Relaxed crystal structures

Hf2TiNbN4 (R-3m), relaxed in r2SCAN:
{"group": "R-3m", "cell": {"a": 3.141, "c": 30.643}, "sites": [["Ti", "3a", 0, 0, 0], ["Nb", "3b", 0, 0, 0.5], ["Hf", "6c", 0, 0, 0.2516], ["N", "6c", 0, 0, 0.1229], ["N", "6c", 0, 0, 0.3733]]}

Hf2TiNbN4 (I-4m2), relaxed in r2SCAN:
{"group": "I-4m2", "cell": {"a": 4.441, "c": 8.869}, "sites": [["Nb", "2a", 0, 0, 0], ["Hf", "2b", 0, 0, 0.5], ["Ti", "2c", 0, 0.5, 0.25], ["Hf", "2d", 0, 0.5, 0.75], ["N", "4e", 0, 0, 0.2533], ["N", "4f", 0, 0.5, 0.0028]]}

Hf3Ti2NbN6 (C2/m), relaxed in r2SCAN:
{"group": "C2/m", "cell": {"a": 5.438, "b": 9.421, "c": 5.375, "beta": 109.65}, "sites": [["Nb", "2b", 0, 0.5, 0], ["Ti", "4g", 0, 0.1649, 0], ["Hf", "2c", 0, 0, 0.5], ["Hf", "4h", 0, 0.3346, 0.5], ["N", "4i", 0.2396, 0, 0.2464], ["N", "8j", 0.2536, 0.3284, 0.2464]]}

Hf3Ti2TaN6 (C2/m), relaxed in r2SCAN:
{"group": "C2/m", "cell": {"a": 5.425, "b": 9.393, "c": 5.38, "beta": 109.62}, "sites": [["Ta", "2b", 0, 0.5, 0], ["Ti", "4g", 0, 0.1655, 0], ["Hf", "2c", 0, 0, 0.5], ["Hf", "4h", 0, 0.3324, 0.5], ["N", "4i", 0.2448, 0, 0.2444], ["N", "8j", 0.2492, 0.3316, 0.2425]]}

Hf3Ti2NbN6 (Cm), relaxed in r2SCAN:
{"group": "Cm", "cell": {"a": 5.446, "b": 9.387, "c": 5.394, "beta": 109.27}, "sites": [["Hf", "2a", 0.5, 0, 0], ["Ti", "4b", 0.0045, 0.1573, 0.0144], ["Nb", "2a", -0.0039, 0, 0.4767], ["Hf", "4b", 0.0053, 0.3307, 0.5015], ["N", "2a", 0.2598, 0, 0.2461], ["N", "2a", 0.7576, 0, 0.7563], ["N", "4b", 0.2436, 0.3249, 0.2375], ["N", "4b", 0.7541, 0.3307, 0.7554]]}

Hf2TiTc (Fm-3m), relaxed in PBEsol:
{"group": "Fm-3m", "cell": {"a": 6.583}, "sites": [["Tc", "4a", 0, 0, 0], ["Ti", "4b", 0.5, 0.5, 0.5], ["Hf", "8c", 0.25, 0.25, 0.25]]}

HfTiNbTc (F-43m), relaxed in PBEsol:
{"group": "F-43m", "cell": {"a": 6.438}, "sites": [["Tc", "4a", 0, 0, 0], ["Nb", "4b", 0.5, 0.5, 0.5], ["Hf", "4c", 0.25, 0.25, 0.25], ["Ti", "4d", 0.75, 0.75, 0.75]]}

Hf2ZrTiN4 (R-3m), relaxed in r2SCAN:
{"group": "R-3m", "cell": {"a": 3.167, "c": 31.016}, "sites": [["Ti", "3a", 0, 0, 0], ["Zr", "3b", 0, 0, 0.5], ["Hf", "6c", 0, 0, 0.2531], ["N", "6c", 0, 0, 0.1214], ["N", "6c", 0, 0, 0.3725]]}

Hf3Ti2TaN6 (Cm), relaxed in r2SCAN:
{"group": "Cm", "cell": {"a": 5.437, "b": 9.381, "c": 5.389, "beta": 109.25}, "sites": [["Hf", "2a", 0.5, 0, 0], ["Ti", "4b", 0.0078, 0.16, 0.015], ["Ta", "2a", -0.0021, 0, 0.4791], ["Hf", "4b", 0.0068, 0.3309, 0.5016], ["N", "2a", 0.2579, 0, 0.2495], ["N", "2a", 0.7632, 0, 0.7554], ["N", "4b", 0.2495, 0.3286, 0.2423], ["N", "4b", 0.7508, 0.3335, 0.7524]]}

Hf3TiNbN5 (Cm), relaxed in PBEsol:
{"group": "Im", "cell": {"a": 7.019, "b": 4.424, "c": 7.005, "beta": 90.37}, "sites": [["Ti", "2a", -0.006, 0, -0.003], ["Nb", "2a", 0.1854, 0, 0.3736], ["Hf", "2a", 0.3862, 0, 0.7741], ["Hf", "2a", 0.5825, 0, 0.1833], ["Hf", "2a", 0.7879, 0, 0.585], ["N", "2a", 0.4885, 0, 0.4821], ["N", "2a", 0.6926, 0, 0.8841], ["N", "2a", 0.8806, 0, 0.2787], ["N", "2a", 0.0839, 0, 0.6888], ["N", "2a", 0.2872, 0, 0.0734]]}

Hf3Ti2TaN6 (P-6m2), relaxed in r2SCAN:
{"group": "P-6m2", "cell": {"a": 3.083, "c": 15.669}, "sites": [["Ta", "1a", 0, 0, 0], ["Hf", "1b", 0, 0, 0.5], ["Ti", "2i", "2/3", "1/3", 0.1654], ["Hf", "2h", "1/3", "2/3", 0.3258], ["N", "2h", "1/3", "2/3", 0.0844], ["N", "2g", 0, 0, 0.2411], ["N", "2i", "2/3", "1/3", 0.4097]]}

Hf3Ti2TaN6 (P63/mmc), relaxed in r2SCAN:
{"group": "P6_3/mmc", "cell": {"a": 3.083, "c": 31.486}, "sites": [["Hf", "2a", 0, 0, 0], ["Hf", "4e", 0, 0, 0.1632], ["Ti", "4f", "2/3", "1/3", 0.0825], ["Ta", "2c", "1/3", "2/3", 0.25], ["N", "4f", "1/3", "2/3", 0.0409], ["N", "4f", "1/3", "2/3", 0.1236], ["N", "4f", "2/3", "1/3", 0.2073]]}

Hf3Ti2TaN6 (R3m), relaxed in r2SCAN:
{"group": "R3m", "cell": {"a": 3.094, "c": 46.711}, "sites": [["Ta", "3a", 0, 0, 0], ["Hf", "3a", 0, 0, 0.7247], ["Hf", "3a", 0, 0, 0.4486], ["Hf", "3a", 0, 0, 0.8403], ["Ti", "3a", 0, 0, 0.2284], ["Ti", "3a", 0, 0, 0.6102], ["N", "3a", 0, 0, 0.3623], ["N", "3a", 0, 0, 0.0847], ["N", "3a", 0, 0, 0.1456], ["N", "3a", 0, 0, 0.5343], ["N", "3a", 0, 0, 0.9201], ["N", "3a", 0, 0, 0.3055]]}
